Relaxed crystal structures

BaTmFe2O5 (Pmma), relaxed in r2SCAN+U:
{"group": "Pmma", "cell": {"a": 8.01, "b": 3.823, "c": 7.529}, "sites": [["Ba", "2a", 0, 0, 0], ["Tm", "2c", 0, 0, 0.5], ["Fe", "2f", 0.25, 0.5, 0.2575], ["Fe", "2f", 0.75, 0.5, 0.2714], ["O", "2f", 0.25, 0.5, 0.0055], ["O", "2e", 0.75, 0, 0.3267], ["O", "2e", 0.25, 0, 0.3176], ["O", "4j", 0.0123, 0.5, 0.3171]]}

BaTmCuFeO5 (P4mm), relaxed in r2SCAN+U:
{"group": "P4mm", "cell": {"a": 3.832, "c": 7.782}, "sites": [["Ba", "1a", 0, 0, 0], ["Tm", "1a", 0, 0, 0.5352], ["Fe", "1b", 0.5, 0.5, 0.2954], ["Cu", "1b", 0.5, 0.5, 0.7396], ["O", "1b", 0.5, 0.5, 0.0571], ["O", "2c", 0.5, 0, 0.3651], ["O", "2c", 0.5, 0, 0.7186]]}

SrTmCuFeO5 (P4mm), relaxed in r2SCAN+U:
{"group": "P4mm", "cell": {"a": 3.789, "c": 7.666}, "sites": [["Sr", "1a", 0, 0, 0], ["Tm", "1a", 0, 0, 0.5514], ["Fe", "1b", 0.5, 0.5, 0.3058], ["Cu", "1b", 0.5, 0.5, 0.7633], ["O", "1b", 0.5, 0.5, 0.0639], ["O", "2c", 0.5, 0, 0.3816], ["O", "2c", 0.5, 0, 0.7438]]}

SrYCuFeO5 (P4mm), relaxed in r2SCAN+U:
{"group": "P4mm", "cell": {"a": 3.814, "c": 7.693}, "sites": [["Sr", "1a", 0, 0, 0], ["Y", "1a", 0, 0, 0.5494], ["Fe", "1b", 0.5, 0.5, 0.3008], ["Cu", "1b", 0.5, 0.5, 0.7656], ["O", "1b", 0.5, 0.5, 0.0603], ["O", "2c", 0.5, 0, 0.374], ["O", "2c", 0.5, 0, 0.7456]]}

SrYCuFeO5 (P4/nmm), relaxed in r2SCAN+U:
{"group": "P4/nmm", "origin": 2, "cell": {"a": 5.423, "c": 7.52}, "sites": [["Sr", "2a", 0.75, 0.25, 0], ["Y", "2b", 0.75, 0.25, 0.5], ["Fe", "2c", 0.25, 0.25, 0.2526], ["Cu", "2c", 0.25, 0.25, 0.7174], ["O", "2c", 0.25, 0.25, 0.0058], ["O", "8j", 0.4981, 0.4981, 0.3113]]}

Sr2Ca2Cu2Fe2O9 (P4/mmm), relaxed in r2SCAN+U:
{"group": "P4/mmm", "cell": {"a": 3.872, "c": 13.995}, "sites": [["Sr", "1a", 0, 0, 0], ["Sr", "1b", 0, 0, 0.5], ["Ca", "2g", 0, 0, 0.2624], ["Fe", "2h", 0.5, 0.5, 0.1352], ["Cu", "2h", 0.5, 0.5, 0.3746], ["O", "1c", 0.5, 0.5, 0], ["O", "4i", 0, 0.5, 0.1559], ["O", "4i", 0, 0.5, 0.3755]]}

Ca4Cu2Fe2O9 (Pmc21), relaxed in r2SCAN+U:
{"group": "Pmc2_1", "cell": {"a": 13.752, "b": 5.403, "c": 5.445}, "sites": [["Ca", "2a", 0, 0.2779, 0.48], ["Ca", "2b", 0.5, 0.2465, 0.5371], ["Ca", "4c", 0.2688, 0.2477, 0.5363], ["Fe", "4c", 0.1321, 0.2334, 0.0091], ["Cu", "4c", 0.3857, 0.2494, 0.0378], ["O", "2a", 0, 0.1573, 0.0354], ["O", "4c", 0.1745, 0.0219, 0.2789], ["O", "4c", 0.131, 0.526, 0.2329], ["O", "4c", 0.3894, -0.0024, 0.2858], ["O", "4c", 0.3799, 0.4983, 0.2896]]}

CaLaCuFeO5 (P4mm), relaxed in r2SCAN+U:
{"group": "P4mm", "cell": {"a": 3.84, "c": 7.421}, "sites": [["La", "1a", 0, 0, 0], ["Ca", "1a", 0, 0, 0.5331], ["Fe", "1b", 0.5, 0.5, 0.3035], ["Cu", "1b", 0.5, 0.5, 0.7545], ["O", "1b", 0.5, 0.5, 0.0501], ["O", "2c", 0.5, 0, 0.3488], ["O", "2c", 0.5, 0, 0.7683]]}

SrHoCuFeO5 (P4mm), relaxed in r2SCAN+U:
{"group": "P4mm", "cell": {"a": 3.804, "c": 7.678}, "sites": [["Sr", "1a", 0, 0, 0], ["Ho", "1a", 0, 0, 0.5502], ["Fe", "1b", 0.5, 0.5, 0.3027], ["Cu", "1b", 0.5, 0.5, 0.7642], ["O", "1b", 0.5, 0.5, 0.0615], ["O", "2c", 0.5, 0, 0.3768], ["O", "2c", 0.5, 0, 0.7447]]}
